Relaxed structures from a DFT study of an SnS-type monolayer of GeSe; at -4% biaxial strain

They can include metastable forms, forms that only their symmetry keeps from distorting, and reference structures, such as a clean host or a free molecule. Many lattices were held, and may come from another functional.

A free-standing sheet (2 Ge and 2 Se atoms), relaxed in r2SCAN+rVV10:
4
Lattice="4.4311 0 0 0 3.6214 0 0 0 17" pbc="T T F"
Ge 2.647 1.81 7.201
Se 4.401 0 7.263
Se 2.187 1.811 9.695
Ge 0.433 0.001 9.758

A free-standing sheet (2 Ge and 2 Se atoms), relaxed in r2SCAN+rVV10:
4
Lattice="4.4311 0 0 0 3.6214 0 0 0 17" pbc="T T F"
Ge 2.042 1.811 7.205
Se 0.232 0 7.266
Se 2.386 1.811 9.734
Ge 0.576 0 9.795

A free-standing sheet (2 Ge and 2 Se atoms), relaxed in r2SCAN+rVV10:
4
Lattice="4.4311 0 0 0 3.6214 0 0 0 17" pbc="T T F"
Se 0.201 0 7.199
Ge 2.417 1.811 7.34
Ge 0.201 0 9.66
Se 2.417 1.811 9.801

A free-standing sheet (2 Ge and 2 Se atoms), relaxed in r2SCAN+rVV10 while held at one point of the path of reversal:
4
Lattice="4.4311 0 0 0 3.6214 0 0 0 17" pbc="T T F"
Se 0.232 0.001 7.245
Ge 2.043 1.81 7.185
Se 2.386 1.81 9.713
Ge 0.576 0 9.774

A free-standing sheet (2 Ge and 2 Se atoms), relaxed in r2SCAN:
4
Lattice="4.5628 0 0 0 3.6028 0 0 0 17" pbc="T T F"
Ge 2.754 1.801 7.177
Se 4.505 0 7.295
Se 2.224 1.802 9.663
Ge 0.472 0 9.782

A free-standing sheet (2 Ge and 2 Se atoms), relaxed in r2SCAN:
4
Lattice="4.5628 0 0 0 3.6028 0 0 0 17" pbc="T T F"
Ge 2.027 1.801 7.156
Se 0.237 0 7.316
Se 2.459 1.801 9.684
Ge 0.669 0 9.844

A free-standing sheet (2 Ge and 2 Se atoms), relaxed in r2SCAN:
4
Lattice="4.5628 0 0 0 3.6028 0 0 0 17" pbc="T T F"
Se 0.207 0 7.208
Ge 2.489 1.801 7.345
Ge 0.207 0 9.655
Se 2.489 1.801 9.792

A free-standing sheet (2 Ge and 2 Se atoms), relaxed in r2SCAN while held at one point of the path of reversal:
4
Lattice="4.5628 0 0 0 3.6028 0 0 0 17" pbc="T T F"
Ge 2.032 1.801 7.141
Se 0.239 3.602 7.289
Se 2.457 1.802 9.669
Ge 0.665 0 9.818

A free-standing sheet (2 Ge and 2 Se atoms), relaxed in PBEsol:
4
Lattice="3.9078 0 0 0 3.7856 0 0 0 17" pbc="T T F"
Se 0.128 0 7.151
Ge 2.182 1.892 7.369
Ge 0.227 0.001 9.672
Se 2.082 1.893 9.89

A free-standing sheet (2 Ge and 2 Se atoms), relaxed in PBEsol:
4
Lattice="3.9078 0 0 0 3.7856 0 0 0 17" pbc="T T F"
Se 0.178 3.785 7.128
Ge 2.132 1.893 7.353
Ge 0.178 0.001 9.647
Se 2.132 1.892 9.872

A free-standing sheet (2 Ge and 2 Se atoms), relaxed in PBEsol while held at one point of the path of reversal:
4
Lattice="3.9078 0 0 0 3.7856 0 0 0 17" pbc="T T F"
Se 0.178 0.009 7.148
Ge 2.132 1.882 7.373
Ge 0.177 3.778 9.668
Se 2.132 1.902 9.894

A free-standing sheet (2 Ge and 2 Se atoms), relaxed in LDA:
4
Lattice="3.8648 0 0 0 3.7561 0 0 0 17" pbc="T T F"
Se 0.176 3.754 7.136
Ge 2.108 1.88 7.354
Ge 0.176 0.002 9.646
Se 2.108 1.876 9.864

A free-standing sheet (2 Ge and 2 Se atoms), relaxed in LDA while held at one point of the path of reversal:
4
Lattice="3.8648 0 0 0 3.7561 0 0 0 17" pbc="T T F"
Se 0.176 0.01 7.156
Ge 2.108 1.867 7.374
Ge 0.176 3.748 9.667
Se 2.108 1.888 9.886
